Relaxed structures: Imma BaPbO3(001) on F-43m InP(110)

1 cell of BaPbO3(001) on 2 of InP(110), with [100] along [001]; the film is strained by −2.1% and −2.4% in the plane and +1.8% along its normal. The learned potential PET-MAD placed the film on the substrate, for up to three pairs of terminations. DFT then relaxed up to 6 Å on each side of the interface, with the rest of the substrate held and the rest of the film rigid, and the same atoms of each slab alone.

The interface (16 Ba, 22 In, 48 O, 22 P and 16 Pb atoms), relaxed in r2SCAN+rVV10:
124
Lattice="0 5.886 0 -8.3241 0 0 0 0 60.48" pbc="T T F"
P -6.245 4.235 6.776
P -2.083 4.235 6.776
In -4.165 5.468 7.437
In -0.003 5.468 7.437
In -6.24 2.93 8.996
In -2.079 2.93 8.996
P -8.322 1.466 9.096
P -4.16 1.466 9.096
P -6.242 4.383 11.13
P -2.08 4.383 11.13
In -8.322 5.865 11.19
In -4.16 5.865 11.19
P -4.162 1.472 13.236
P 0 1.472 13.236
In -6.243 2.943 13.236
In -2.081 2.943 13.236
In -4.162 0 15.317
In 0 0 15.317
P -6.243 4.415 15.317
P -2.081 4.415 15.317
P -4.162 1.472 17.398
P 0 1.472 17.398
In -6.243 2.943 17.398
In -2.081 2.943 17.398
In -4.162 0 19.479
In 0 0 19.479
P -6.243 4.415 19.479
P -2.081 4.415 19.479
P -4.162 1.472 21.56
P 0 1.472 21.56
In -6.243 2.943 21.56
In -2.081 2.943 21.56
P -6.242 4.415 23.647
P -2.084 4.415 23.647
In -4.163 5.88 23.632
In -0.001 5.875 23.626
P -4.164 1.487 25.699
P -0.002 1.5 25.675
In -6.241 2.944 25.732
In -2.087 2.944 25.732
In -4.165 5.851 27.699
In -0.002 5.859 27.661
P -6.251 4.42 27.805
P -2.078 4.42 27.805
O -6.268 3.716 29.226
O -2.062 3.716 29.226
O -4.165 0.428 29.75
O -0.002 0.497 29.692
Pb -6.273 1.185 30.555
Pb -2.056 1.185 30.554
Ba -4.166 4.019 30.964
Ba -0.003 4.064 31.037
O -6.416 5.578 32.219
O -1.915 5.581 32.222
O -6.384 2.611 32.417
O -1.95 2.615 32.412
O -4.166 4.259 33.519
Ba -4.166 1.216 33.926
Ba -0.005 1.204 33.912
Pb -6.237 4.165 33.9
Pb -2.095 4.165 33.899
O -0.004 4.232 34.242
O -2.394 2.688 35.441
O -5.933 5.644 35.444
O -5.935 2.7 35.452
O -2.401 5.633 35.451
O -0.004 1.215 36.548
Pb -6.247 1.225 37.003
Pb -2.085 1.226 37.004
Ba -4.165 4.168 36.992
Ba -0.002 4.169 37.014
O -4.165 1.227 37.455
O -6.563 2.69 38.562
O -1.771 2.701 38.555
O -6.556 5.631 38.552
O -1.774 5.643 38.562
O -4.166 4.158 39.659
Ba -4.164 1.226 40.125
Ba -0.003 1.225 40.102
Pb -6.247 4.169 40.115
Pb -2.084 4.168 40.114
O -0.003 4.17 40.565
O -5.935 2.7 41.672
O -2.394 2.688 41.662
O -5.933 5.644 41.665
O -2.401 5.633 41.672
O -0.004 1.215 42.77
Pb -6.247 1.225 43.224
Pb -2.085 1.226 43.225
Ba -4.165 4.168 43.213
Ba -0.002 4.169 43.235
O -4.165 1.227 43.676
O -6.563 2.69 44.783
O -1.771 2.701 44.776
O -6.556 5.631 44.773
O -1.774 5.643 44.783
O -4.166 4.158 45.88
Ba -4.164 1.226 46.346
Ba -0.003 1.225 46.323
Pb -6.247 4.169 46.336
Pb -2.084 4.168 46.335
O -0.003 4.17 46.786
O -5.935 2.7 47.894
O -2.394 2.688 47.883
O -5.933 5.644 47.886
O -2.401 5.633 47.893
O -0.004 1.318 49.01
Ba -0.007 4.105 49.394
Pb -6.247 1.223 49.45
Pb -2.085 1.222 49.451
Ba -4.167 4.165 49.481
O -4.166 1.209 49.936
O -6.543 5.464 50.778
O -1.791 5.467 50.782
O -6.514 2.582 51.194
O -1.817 2.585 51.193
O -4.167 3.841 52.378
Pb -6.31 4.244 52.53
Pb -2.021 4.245 52.532
Ba -4.164 1.173 52.597
Ba -0.004 1.14 52.726
O -0.004 3.738 53.152
O -6.17 0.032 53.682
O -2.162 0.032 53.688

The strained slab of Imma BaPbO3(001) alone (16 Ba, 48 O and 16 Pb atoms), relaxed in r2SCAN+rVV10:
80
Lattice="0 5.886 0 -8.3241 0 0 0 0 38.4" pbc="T T F"
O -6.163 2.958 7.185
O -2.174 2.959 7.183
O -0.006 0.835 7.769
Ba -0.007 4.082 8.113
Pb -6.303 1.302 8.35
Pb -2.034 1.303 8.347
Ba -4.168 4.113 8.288
O -4.168 0.895 8.539
O -6.524 5.526 9.693
O -1.812 5.53 9.696
O -6.524 2.529 10.097
O -1.81 2.533 10.092
O -4.168 4.155 10.967
Ba -4.167 1.224 11.391
Pb -6.252 4.168 11.419
Pb -2.083 4.167 11.419
Ba -0.007 1.161 11.46
O -0.005 4.26 11.872
O -5.937 2.7 12.982
O -2.396 2.687 12.972
O -5.935 5.644 12.975
O -2.402 5.633 12.982
O -0.006 1.215 14.079
Pb -6.248 1.224 14.534
Pb -2.086 1.225 14.535
Ba -4.167 4.168 14.523
Ba -0.004 4.168 14.545
O -4.167 1.227 14.986
O -6.564 2.69 16.093
O -1.773 2.701 16.086
O -6.558 5.63 16.083
O -1.775 5.643 16.093
O -4.168 4.158 17.19
Ba -0.005 1.225 17.633
Pb -6.248 4.168 17.646
Pb -2.086 4.167 17.645
Ba -4.166 1.226 17.656
O -0.005 4.17 18.096
O -5.937 2.7 19.204
O -2.396 2.687 19.193
O -5.935 5.644 19.196
O -2.402 5.633 19.203
O -0.006 1.215 20.3
Ba -4.167 4.168 20.744
Pb -6.248 1.224 20.755
Pb -2.086 1.225 20.756
Ba -0.004 4.168 20.766
O -4.167 1.227 21.207
O -6.564 2.69 22.314
O -1.773 2.701 22.307
O -6.558 5.63 22.303
O -1.775 5.643 22.314
O -4.168 4.158 23.411
Ba -4.166 1.226 23.877
Ba -0.005 1.225 23.854
Pb -6.248 4.168 23.867
Pb -2.086 4.167 23.866
O -0.005 4.17 24.317
O -5.937 2.7 25.424
O -2.396 2.687 25.414
O -5.935 5.644 25.417
O -2.402 5.633 25.424
O -0.006 1.317 26.541
Ba -0.008 4.105 26.925
Pb -6.249 1.223 26.981
Pb -2.087 1.222 26.982
Ba -4.168 4.165 27.012
O -4.168 1.209 27.467
O -6.544 5.464 28.309
O -1.793 5.466 28.313
O -6.516 2.582 28.724
O -1.819 2.585 28.724
O -4.168 3.841 29.909
Ba -4.166 1.173 30.128
Pb -6.311 4.244 30.061
Pb -2.022 4.244 30.063
Ba -0.005 1.14 30.257
O -0.005 3.738 30.683
O -6.171 0.032 31.213
O -2.163 0.031 31.219
